Relaxed structures from a DFT study of these cases:
- a regular Si-Si bond with added H and Cl near the interface of SiO2 on Si(001) (model 2)
- a regular Si-Si bond near the interface of SiO2 on Si(001) (model 2)

They can include metastable forms and reference structures, such as a clean host or a free molecule. Learned potentials proposed many of the starting structures, and made any amorphous part.

A periodic cell (ClH7O84Si167, charge +1, net moment 1 μB), relaxed in r2SCAN:
259
Lattice="12.1738 0 0 0 12.1738 0 0.0833 -0.0539 29.9199" pbc="T T T"
H 12.125 8.187 0.055
Si 9.067 6.953 0.191
Si 7.029 10.757 0.521
O 7.852 7.939 0.649
Si 4.109 5.246 0.651
Si 0.934 0.417 0.804
O 8.598 5.58 0.915
H 3.525 1.236 1.091
Si 10.063 3.012 1.071
O 3.846 6.794 1.051
Si 11.158 7.757 1.079
O 2.035 11.423 1.137
Si 4.911 1.763 1.194
Si 0.027 4.099 1.202
Si 10.906 11.651 1.243
Si 7.308 8.85 1.915
O 2.968 9.095 1.887
Si 6.139 0.056 2.193
Si 8.728 4.59 2.211
Si 1.129 2.337 2.289
Si 4.733 3.756 2.355
Si 12.045 6.066 2.449
Si 3.528 7.645 2.403
Si 10.978 9.657 2.448
Si 2.501 10.564 2.444
Si 9.91 1.152 2.466
Si 6.732 4.272 3.519
Si 5.581 7.999 3.495
Si 7.918 0.666 3.621
Si 9.016 9.191 3.611
Si 4.348 11.498 3.602
Si 2.953 3.003 3.666
Si 1.778 6.667 3.699
Si 10.262 5.454 3.807
Si 0.616 10.223 3.819
Si 11.636 1.815 3.86
Si 6.12 6.124 4.882
Si 3.668 1.16 4.965
Si 7.296 2.479 4.98
Si 2.383 4.829 5.042
Si 9.623 7.347 5.023
Si 4.923 9.709 4.998
Si 8.472 10.997 5.001
Si 10.959 3.653 5.147
Si 0.031 12.104 5.116
Si 1.205 8.424 5.151
Si 5.476 1.83 6.341
Si 4.277 5.48 6.297
Si 1.882 0.563 6.403
Si 9.097 3.034 6.417
Si 7.839 6.706 6.396
Si 11.474 7.887 6.419
Si 3.081 9.091 6.388
Si 6.687 10.361 6.392
Si 10.315 11.545 6.39
Si 0.601 4.265 6.476
Si 6.079 0.007 7.728
Si 4.866 3.66 7.704
Si 3.66 7.269 7.732
Si 9.725 1.193 7.756
Si 1.232 2.388 7.762
Si 8.489 4.875 7.752
Si 12.125 6.088 7.799
Si 7.263 8.534 7.758
Si 10.906 9.728 7.761
Si 2.459 10.91 7.759
Si 7.912 0.57 9.101
Si 11.568 1.778 9.121
Si 3.046 3.043 9.098
Si 6.67 4.249 9.112
Si 10.298 5.466 9.146
Si 1.802 6.725 9.104
Si 5.44 7.92 9.118
Si 9.086 9.126 9.127
Si 0.583 10.346 9.088
Si 4.274 11.565 9.102
Si 7.278 2.38 10.435
Si 2.406 4.879 10.434
Si 3.643 1.196 10.459
Si 10.935 3.608 10.46
Si 6.081 6.102 10.457
Si 9.705 7.317 10.486
Si 1.17 8.549 10.473
Si 4.86 9.753 10.486
Si 8.52 10.945 10.508
Si 12.168 12.123 10.517
Si 5.472 1.761 11.818
Si 9.101 2.945 11.793
Si 0.573 4.285 11.804
Si 4.235 5.487 11.778
Si 7.882 6.725 11.844
Si 2.978 9.229 11.803
Si 1.84 0.589 11.856
Si 11.51 7.955 11.855
Si 6.695 10.345 11.857
Si 10.354 11.493 11.915
Si 3.575 7.36 13.042
Si 1.231 2.46 13.127
Si 4.868 3.624 13.091
Si 8.453 4.796 13.055
Si 9.725 1.158 13.229
Si 12.052 6.098 13.159
Si 7.337 8.566 13.253
Si 2.429 10.974 13.324
Si 6.042 12.125 13.252
Si 10.95 9.687 13.383
Si 1.756 6.772 14.383
Si 5.368 7.992 14.385
Si 11.603 1.866 14.487
Si 3.083 3.028 14.464
Si 6.666 4.218 14.456
Si 10.184 5.398 14.464
Si 7.88 0.522 14.594
Si 4.28 11.511 14.739
Si 9.118 9.11 14.817
Si 0.613 10.396 14.753
Si 2.533 4.974 15.625
Si 6.039 6.155 15.617
Si 7.402 2.455 15.829
Si 10.959 3.669 15.851
Si 9.092 6.917 15.913
Si 12.177 0.184 16.01
Si 3.686 1.292 15.951
Si 1.435 8.505 15.969
O 7.459 6.825 16.123
H 10.985 7.243 16.102
Si 4.962 9.595 16.091
Si 8.526 11.009 16.172
Si 0.681 4.508 16.967
Si 4.131 6.024 17.016
Si 10.136 0.307 17.231
Si 5.586 2.007 17.192
Si 9.335 2.585 17.203
Si 12.002 7.407 17.203
Si 1.83 0.904 17.347
Si 3.38 8.293 17.294
Si 6.812 9.99 17.535
O 0.37 5.963 17.706
Cl 9.419 5.923 17.756
O 5.325 3.365 18.046
H 2.212 11.932 18.21
O 6.074 0.9 18.266
O 11.309 8.136 18.442
Si 1.495 2.984 18.513
O 9.065 3.162 18.725
Si 4.277 4.411 18.699
O 3.089 8.592 18.885
Si 6.077 11.64 19.004
O 2.918 3.592 19.056
O 10.041 10.253 19.103
Si 7.277 8.465 19.405
Si 10.577 11.745 19.396
O 6.34 7.119 19.457
Si 10.314 8.743 19.549
O 8.85 8.067 19.643
O 4.595 11.415 19.627
O 0.466 2.929 19.762
O 12.147 11.797 19.845
O 4.907 4.973 20.073
O 7.167 11.682 20.205
Si 8.902 3.144 20.338
Si 3.024 8.378 20.495
Si 5.448 6.393 20.624
H 6.846 9.255 20.579
O 9.725 0.097 20.672
O 2.404 0.09 20.817
O 7.91 1.944 20.758
O 1.536 7.919 20.925
O 11.13 8.764 20.927
O 10.348 2.902 21.008
O 8.254 4.485 20.981
O 4.164 7.325 20.97
Si 3.722 11.321 20.982
Si 8.183 0.39 21.093
Si 0.826 -0.004 21.188
Si 11.938 2.789 21.208
O 3.292 9.788 21.217
Si 0.118 7.957 21.709
O 0.248 1.37 21.807
O 11.755 6.439 21.79
O 6.365 6.041 21.915
O 4.631 11.758 22.234
O 0.194 3.923 22.251
Si 7.359 4.813 22.308
O 0.699 11.02 22.287
H 7.997 0.094 22.513
O 6.551 3.479 22.76
Si 12.047 5.342 22.928
O 0.203 8.668 23.17
O 8.274 5.234 23.582
Si 0.093 10.242 23.55
O 1.18 5.836 23.718
Si 4.638 0.04 23.781
O 4.979 1.61 23.778
O 10.743 10.756 23.766
O 10.842 5.325 23.986
Si 6.131 2.677 24.103
O 3.177 11.928 24.414
Si 9.463 4.803 24.6
O 5.749 11.433 24.64
O 9.602 3.19 24.718
O 7.374 1.879 24.786
O 8.241 10.644 24.766
O 5.621 6.369 24.948
O 6.34 8.9 24.937
O 0.985 10.538 24.875
O 3.26 5.211 25.008
Si 9.761 11.107 25.006
O 5.53 3.757 25.134
O 9.697 0.55 25.209
Si 1.677 5.415 25.18
Si 6.76 10.405 25.342
Si 8.87 1.931 25.415
Si 4.764 5.114 25.506
Si 2.415 11.002 25.489
O 0.989 3.987 25.581
Si 6.069 7.62 25.867
O 3.328 9.722 25.874
O 9.235 5.465 26.065
O 1.313 6.619 26.207
O 10.347 10.196 26.206
O 2.921 2.465 26.563
Si 1.384 2.924 26.748
O 7.407 7.261 26.701
O 0.464 1.565 26.804
O 4.885 7.931 26.924
O 2.18 11.775 26.888
O 8.783 2.238 27
O 6.704 10.542 26.977
O 4.74 5.196 27.124
H 3.635 2.694 27.167
Si 8.299 6.036 27.254
Si 3.751 9.012 27.275
O 12.045 8.513 27.492
Si 1.119 7.442 27.587
Si 11.156 9.885 27.557
Si 0.922 0.246 27.662
O 7.321 4.833 27.753
O 2.453 8.308 27.929
O 12.03 11.22 27.855
O 5.442 2.941 28.072
O 1.129 3.716 28.121
Si 5.786 4.533 28.146
O 5.525 0.31 28.241
O 4.433 10.075 28.308
Si 5.847 10.883 28.336
O 9.286 0.156 28.477
Si 8.885 1.727 28.511
O 9.168 6.601 28.508
O 0.941 6.299 28.744
O 10.021 9.793 28.741
Si 5.877 1.691 29.019
O 1.28 0.763 29.162
O 7.47 1.834 29.283
Si 1.319 4.797 29.281
O 9.892 2.646 29.383
O 5.506 5.136 29.614
Si 9.399 11.095 29.557
O 2.891 4.707 29.735

A periodic cell (ClH7O84Si167, charge +2), relaxed in r2SCAN:
259
Lattice="12.1738 0 0 0 12.1738 0 0.0833 -0.0539 29.9199" pbc="T T T"
H 12.135 8.184 0.069
Si 9.074 6.943 0.192
Si 7.018 10.749 0.515
Si 4.116 5.242 0.654
O 7.859 7.922 0.667
Si 0.94 0.402 0.791
O 8.613 5.564 0.912
H 3.528 1.231 1.102
Si 10.075 3.002 1.078
O 3.848 6.787 1.067
Si 11.162 7.748 1.084
Si 4.914 1.758 1.194
Si 0.037 4.093 1.206
O 2.034 11.411 1.151
Si 10.905 11.639 1.237
Si 7.307 8.846 1.913
O 2.964 9.085 1.911
Si 6.142 0.048 2.193
Si 8.734 4.581 2.213
Si 1.136 2.324 2.284
Si 4.737 3.749 2.358
Si 3.531 7.636 2.416
Si 9.913 1.135 2.47
Si 12.05 6.057 2.456
Si 10.975 9.647 2.451
Si 2.501 10.557 2.457
Si 6.735 4.264 3.523
Si 5.586 7.991 3.511
Si 7.92 0.656 3.627
Si 9.012 9.185 3.622
Si 4.354 11.493 3.611
Si 2.958 2.993 3.667
Si 1.775 6.654 3.714
Si 10.265 5.446 3.814
Si 0.607 10.217 3.832
Si 11.643 1.807 3.859
Si 6.125 6.114 4.889
Si 3.673 1.153 4.974
Si 7.3 2.47 4.985
Si 2.39 4.814 5.049
Si 9.625 7.337 5.027
Si 4.924 9.702 5.008
Si 8.471 10.988 5.012
Si 0.028 12.096 5.127
Si 10.967 3.643 5.152
Si 1.206 8.414 5.159
Si 4.278 5.473 6.306
Si 1.885 0.56 6.41
Si 5.481 1.826 6.35
Si 9.099 3.029 6.421
Si 7.837 6.7 6.409
Si 11.468 7.882 6.431
Si 3.078 9.087 6.401
Si 6.687 10.36 6.409
Si 10.314 11.541 6.404
Si 0.604 4.259 6.484
Si 6.081 0.005 7.746
Si 4.872 3.654 7.713
Si 3.661 7.26 7.742
Si 9.725 1.19 7.768
Si 1.237 2.381 7.773
Si 8.495 4.869 7.759
Si 12.131 6.081 7.806
Si 7.262 8.526 7.769
Si 10.906 9.719 7.774
Si 2.458 10.902 7.771
Si 7.913 0.576 9.12
Si 11.568 1.777 9.129
Si 3.05 3.039 9.107
Si 6.671 4.25 9.122
Si 1.799 6.724 9.115
Si 5.434 7.918 9.133
Si 9.08 9.125 9.139
Si 0.584 10.346 9.102
Si 4.273 11.563 9.116
Si 10.297 5.465 9.156
Si 2.408 4.873 10.441
Si 3.644 1.193 10.472
Si 7.283 2.39 10.457
Si 10.939 3.606 10.469
Si 6.085 6.098 10.467
Si 9.707 7.313 10.496
Si 1.168 8.543 10.488
Si 4.858 9.746 10.507
Si 8.518 10.942 10.521
Si 12.167 12.121 10.529
Si 5.47 1.768 11.835
Si 9.105 2.962 11.817
Si 0.573 4.282 11.812
Si 4.229 5.489 11.787
Si 2.968 9.236 11.821
Si 1.839 0.592 11.868
Si 7.878 6.732 11.857
Si 11.505 7.959 11.868
Si 6.696 10.346 11.877
Si 10.352 11.493 11.922
Si 1.238 2.461 13.142
Si 4.865 3.631 13.106
Si 8.469 4.822 13.085
Si 3.572 7.356 13.055
Si 9.725 1.155 13.234
Si 12.059 6.096 13.164
Si 7.35 8.562 13.277
Si 2.419 10.976 13.343
Si 6.042 12.129 13.266
Si 10.952 9.692 13.398
Si 1.746 6.768 14.397
Si 5.36 8.008 14.389
Si 11.602 1.855 14.489
Si 3.076 3.042 14.496
Si 6.664 4.23 14.469
Si 10.211 5.42 14.502
Si 7.882 0.527 14.607
Si 4.274 11.524 14.745
Si 9.14 9.114 14.849
Si 0.608 10.394 14.775
Si 6.009 6.16 15.624
Si 2.517 4.987 15.662
Si 7.403 2.466 15.837
Si 10.95 3.646 15.847
Si 9.052 6.911 15.942
Si 12.172 0.182 16.023
Si 3.686 1.297 15.971
Si 1.377 8.47 15.97
O 7.428 6.848 16.117
Si 4.951 9.61 16.091
Si 8.521 11.006 16.189
Si 0.627 4.524 16.978
Si 4.114 6.042 17.045
Si 10.134 0.292 17.25
Si 5.592 2.02 17.209
Si 9.331 2.571 17.222
Si 3.379 8.321 17.315
Si 1.82 0.919 17.357
Si 6.795 9.996 17.54
O 0.201 5.943 17.684
Cl 9.379 5.855 17.716
Si 0.207 7.565 17.754
O 10.905 8.209 18.016
O 5.319 3.374 18.063
H 2.209 11.955 18.227
O 6.131 0.916 18.259
Si 1.475 3.002 18.525
O 9.078 3.145 18.743
Si 4.271 4.417 18.721
H 0.98 7.896 18.938
O 3.216 8.634 18.928
Si 6.098 11.661 19.01
O 2.904 3.604 19.052
O 9.945 10.273 19.206
O 6.32 7.079 19.431
Si 7.221 8.446 19.396
Si 10.231 8.717 19.407
Si 10.558 11.744 19.425
O 8.786 8.044 19.642
O 4.607 11.484 19.622
O 0.461 2.933 19.782
O 12.14 11.776 19.826
O 4.879 4.971 20.105
O 7.196 11.679 20.202
Si 8.908 3.139 20.36
Si 3.115 8.414 20.547
Si 5.465 6.38 20.643
O 11.269 8.58 20.616
H 6.76 9.233 20.562
O 9.742 0.153 20.696
O 2.398 0.09 20.803
O 7.901 1.951 20.778
O 10.353 2.915 21.036
O 8.26 4.482 20.991
O 4.234 7.352 21.029
O 1.659 7.93 21.046
Si 3.749 11.373 20.986
Si 8.188 0.399 21.111
Si 0.823 -0.025 21.171
Si 11.94 2.773 21.233
O 3.38 9.831 21.25
Si 0.151 7.902 21.63
O 11.831 6.372 21.738
O 0.235 1.337 21.8
O 6.392 6.035 21.922
O 0.693 10.979 22.246
O 4.651 11.861 22.222
O 0.22 3.876 22.298
Si 7.371 4.801 22.325
H 7.993 0.088 22.526
O 6.548 3.475 22.776
Si 12.078 5.318 22.93
O 12.216 8.65 23.068
Si 12.23 10.213 23.503
O 8.282 5.22 23.599
O 1.196 5.83 23.732
Si 4.63 0.066 23.791
O 10.735 10.786 23.751
O 4.962 1.636 23.856
O 10.85 5.339 23.963
Si 6.141 2.688 24.133
O 3.16 11.901 24.382
Si 9.487 4.806 24.605
O 5.739 11.437 24.634
O 9.632 3.194 24.736
O 7.395 1.885 24.792
O 0.99 10.448 24.812
O 8.239 10.669 24.765
O 6.351 8.911 24.938
O 3.272 5.186 25.028
O 5.615 6.392 24.951
Si 9.764 11.117 25.005
O 9.714 0.556 25.232
O 5.573 3.782 25.168
Si 1.69 5.403 25.193
Si 6.759 10.42 25.337
Si 8.889 1.939 25.426
Si 2.397 10.96 25.445
Si 4.78 5.129 25.52
O 0.998 3.979 25.596
Si 6.08 7.635 25.871
O 3.33 9.702 25.857
O 9.262 5.473 26.07
O 1.326 6.61 26.217
O 10.354 10.183 26.188
O 2.905 2.409 26.614
O 7.423 7.266 26.695
O 0.446 1.56 26.815
Si 1.377 2.911 26.763
O 2.133 11.739 26.836
O 4.908 7.949 26.942
O 8.789 2.246 27.012
O 6.702 10.557 26.974
H 3.636 2.735 27.148
O 4.754 5.218 27.14
Si 8.316 6.044 27.25
Si 3.753 9.016 27.269
O 12.047 8.507 27.498
Si 11.149 9.873 27.547
Si 0.91 0.228 27.645
Si 1.127 7.441 27.591
O 7.338 4.846 27.763
O 2.459 8.309 27.931
O 12.007 11.215 27.862
O 5.457 2.957 28.079
O 1.12 3.712 28.134
O 5.529 0.324 28.242
Si 5.804 4.548 28.154
O 4.418 10.098 28.296
Si 5.837 10.895 28.323
O 9.278 0.151 28.482
Si 8.887 1.726 28.518
O 9.18 6.609 28.51
O 10.007 9.78 28.73
O 0.949 6.302 28.756
Si 5.884 1.702 29.018
O 1.297 0.728 29.15
O 7.475 1.838 29.297
Si 1.326 4.797 29.283
O 9.905 2.631 29.395
Si 9.393 11.082 29.548
O 5.519 5.141 29.628
O 2.897 4.703 29.74

A periodic cell (ClH7O84Si167, charge +2), relaxed in r2SCAN:
259
Lattice="12.1738 0 0 0 12.1738 0 0.0833 -0.0539 29.9199" pbc="T T T"
H 12.128 8.199 0.061
Si 9.063 6.972 0.202
Si 7.023 10.769 0.532
Si 4.101 5.261 0.659
O 7.847 7.955 0.661
Si 0.928 0.426 0.812
O 8.596 5.598 0.923
H 3.519 1.25 1.111
Si 10.055 3.029 1.088
O 3.843 6.81 1.053
Si 11.157 7.775 1.085
O 2.035 11.44 1.145
Si 4.905 1.779 1.208
Si 0.017 4.117 1.217
Si 10.901 11.665 1.252
Si 7.303 8.864 1.929
O 2.97 9.113 1.888
Si 6.137 0.071 2.203
Si 8.721 4.61 2.221
Si 1.12 2.351 2.293
Si 4.724 3.774 2.365
Si 3.524 7.662 2.406
Si 9.906 1.168 2.475
Si 12.039 6.086 2.459
Si 10.978 9.674 2.456
Si 2.501 10.579 2.45
Si 6.724 4.289 3.526
Si 5.574 8.013 3.497
Si 7.914 0.679 3.627
Si 9.016 9.208 3.614
Si 4.344 11.512 3.606
Si 2.943 3.018 3.67
Si 1.778 6.69 3.697
Si 10.256 5.477 3.814
Si 0.617 10.24 3.82
Si 11.631 1.831 3.866
Si 6.111 6.14 4.889
Si 3.659 1.175 4.964
Si 7.289 2.494 4.98
Si 2.373 4.849 5.038
Si 9.618 7.369 5.035
Si 4.921 9.725 5.004
Si 8.47 11.012 5.009
Si 10.951 3.672 5.148
Si 0.027 12.123 5.116
Si 1.201 8.444 5.156
Si 5.467 1.842 6.338
Si 4.268 5.49 6.295
Si 1.872 0.578 6.403
Si 9.09 3.05 6.415
Si 7.837 6.72 6.397
Si 11.478 7.904 6.422
Si 3.081 9.108 6.387
Si 6.683 10.372 6.396
Si 10.315 11.559 6.391
Si 0.598 4.286 6.473
Si 6.066 0.022 7.728
Si 4.852 3.667 7.704
Si 3.65 7.281 7.725
Si 9.719 1.212 7.75
Si 1.229 2.412 7.755
Si 8.475 4.887 7.754
Si 12.119 6.103 7.802
Si 7.257 8.547 7.764
Si 10.916 9.749 7.765
Si 2.454 10.931 7.754
Si 7.9 0.594 9.091
Si 11.568 1.794 9.106
Si 3.039 3.045 9.109
Si 6.657 4.261 9.11
Si 10.297 5.469 9.139
Si 1.805 6.729 9.107
Si 5.427 7.931 9.111
Si 9.095 9.137 9.113
Si 0.597 10.349 9.1
Si 4.253 11.588 9.104
Si 7.252 2.394 10.44
Si 2.413 4.887 10.439
Si 12.189 -0.02 10.497
Si 3.628 1.209 10.491
Si 10.93 3.613 10.454
Si 6.046 6.108 10.454
Si 9.706 7.326 10.468
Si 1.192 8.549 10.491
Si 4.818 9.768 10.462
Si 8.508 10.966 10.48
Si 5.455 1.794 11.85
Si 9.095 2.956 11.78
Si 0.586 4.262 11.79
Si 4.226 5.494 11.814
Si 7.87 6.75 11.799
Si 11.518 7.937 11.844
Si 6.648 10.388 11.788
Si 1.828 0.58 11.903
Si 2.996 9.208 11.855
Si 10.369 11.517 11.852
Si 8.42 4.822 13.014
Si 12.117 6.079 13.139
Si 3.617 7.355 13.125
Si 9.684 1.144 13.192
Si 1.241 2.477 13.165
Si 4.85 3.651 13.154
Si 7.266 8.614 13.153
Si 6.002 12.123 13.234
Si 10.963 9.722 13.302
Si 2.4 10.946 13.376
Si 10.211 5.415 14.391
Si 1.772 6.742 14.441
Si 11.588 1.825 14.481
Si 6.693 4.262 14.483
Si 5.45 7.966 14.47
Si 7.856 0.483 14.559
Si 3.078 3.034 14.556
Si 9.04 9.27 14.604
Si 0.55 10.334 14.795
Si 4.263 11.508 14.752
Si 9.129 7.14 15.541
Si 7.4 2.421 15.748
Si 10.587 3.533 15.684
Si 2.662 5.031 15.722
Si 6.245 6.186 15.755
Si 12.111 0.138 16.025
Si 3.699 1.271 16.007
Si 1.243 8.375 16.071
Si 4.87 9.578 16.103
Si 8.439 10.987 16.174
O 7.772 6.681 16.334
H 10.281 7.468 16.634
O 11.859 5.53 17.074
Si 4.297 6.046 17.087
Si 5.65 1.993 17.218
Si 10.075 0.23 17.274
Si 1.811 0.763 17.337
Si 9.241 2.501 17.267
Si 11.736 7.158 17.258
Si 1.115 4.739 17.438
Si 3.305 8.255 17.374
Si 6.718 9.952 17.562
O 5.558 3.39 18.051
H 2.17 11.763 18.172
O 6.166 0.873 18.263
Si 1.6 2.766 18.573
O 8.937 3.269 18.679
Si 4.387 4.328 18.679
O 11.257 7.486 18.744
O 3.136 3.287 18.845
O 10.433 9.966 18.846
O 3.114 8.64 18.955
Si 6.031 11.629 19.031
Cl 1.64 5.881 19.13
Si 10.626 11.508 19.349
Si 7.224 8.403 19.401
O 6.294 7.051 19.465
O 8.813 8.017 19.54
Si 10.342 8.534 19.583
O 4.524 11.512 19.612
O 0.775 2.781 19.948
O 12.152 11.763 19.85
O 4.847 4.905 20.111
Si 8.945 3.077 20.304
O 7.065 11.606 20.272
Si 3.045 8.406 20.575
H 6.848 9.173 20.604
O 9.658 11.819 20.607
O 8.08 1.778 20.681
O 10.469 2.799 20.739
Si 5.411 6.327 20.653
O 2.36 0.06 20.869
O 4.143 7.282 21.008
O 1.534 8.062 21.04
O 11.052 8.7 21.005
Si 3.725 11.36 21.015
Si 8.213 0.22 21.085
O 8.322 4.364 21.054
Si 11.99 2.693 21.246
Si 0.787 12.094 21.236
O 3.421 9.8 21.272
O 11.819 6.399 21.787
Si 0.096 7.948 21.789
O 0.157 1.256 21.898
O 6.378 5.952 21.895
O 4.641 11.856 22.234
O 0.087 3.852 22.305
Si 7.369 4.733 22.337
O 0.667 10.895 22.279
H 8.064 0.019 22.523
O 6.562 3.392 22.757
Si 12.033 5.306 22.953
O 0.111 8.616 23.265
O 8.244 5.199 23.615
Si 12.226 10.207 23.6
O 1.182 5.774 23.723
Si 4.62 0.056 23.809
O 10.722 10.773 23.787
O 4.942 1.626 23.873
O 10.808 5.355 23.983
Si 6.133 2.662 24.146
O 3.15 11.899 24.396
Si 9.453 4.799 24.628
O 5.732 11.429 24.642
O 9.608 3.186 24.728
O 7.379 1.863 24.817
O 8.224 10.668 24.788
O 5.585 6.4 24.945
O 0.968 10.527 24.895
O 3.257 5.178 25.021
O 6.336 8.909 24.95
Si 9.747 11.114 25.039
O 5.577 3.798 25.135
O 9.705 0.555 25.243
Si 1.676 5.392 25.202
Si 8.877 1.933 25.445
Si 6.744 10.415 25.363
Si 4.766 5.127 25.517
Si 2.403 10.991 25.502
O 0.97 3.978 25.609
Si 6.058 7.63 25.88
O 3.319 9.716 25.886
O 9.235 5.461 26.088
O 1.313 6.618 26.2
O 10.336 10.185 26.22
O 2.915 2.473 26.569
O 7.4 7.253 26.697
O 0.453 1.557 26.814
Si 1.374 2.914 26.772
O 4.888 7.943 26.949
O 2.176 11.78 26.89
O 8.788 2.26 27.021
O 6.682 10.554 26.994
O 4.748 5.209 27.132
H 3.618 2.666 27.199
Si 8.294 6.04 27.273
Si 3.742 9.014 27.295
O 12.034 8.504 27.494
Si 1.11 7.436 27.588
Si 11.148 9.877 27.573
Si 0.915 0.24 27.672
O 7.322 4.836 27.776
O 2.442 8.302 27.937
O 12.03 11.208 27.86
O 5.438 2.947 28.079
O 1.124 3.697 28.149
Si 5.785 4.539 28.16
O 5.505 0.32 28.258
O 4.412 10.084 28.325
Si 5.828 10.893 28.357
O 9.285 0.166 28.484
Si 8.881 1.736 28.531
O 9.162 6.62 28.518
O 0.925 6.29 28.736
O 10.014 9.797 28.758
Si 5.868 1.7 29.032
O 1.276 0.763 29.168
O 7.462 1.835 29.294
Si 1.31 4.796 29.294
O 9.884 2.658 29.402
O 5.5 5.143 29.625
Si 9.393 11.106 29.568
O 2.883 4.719 29.744
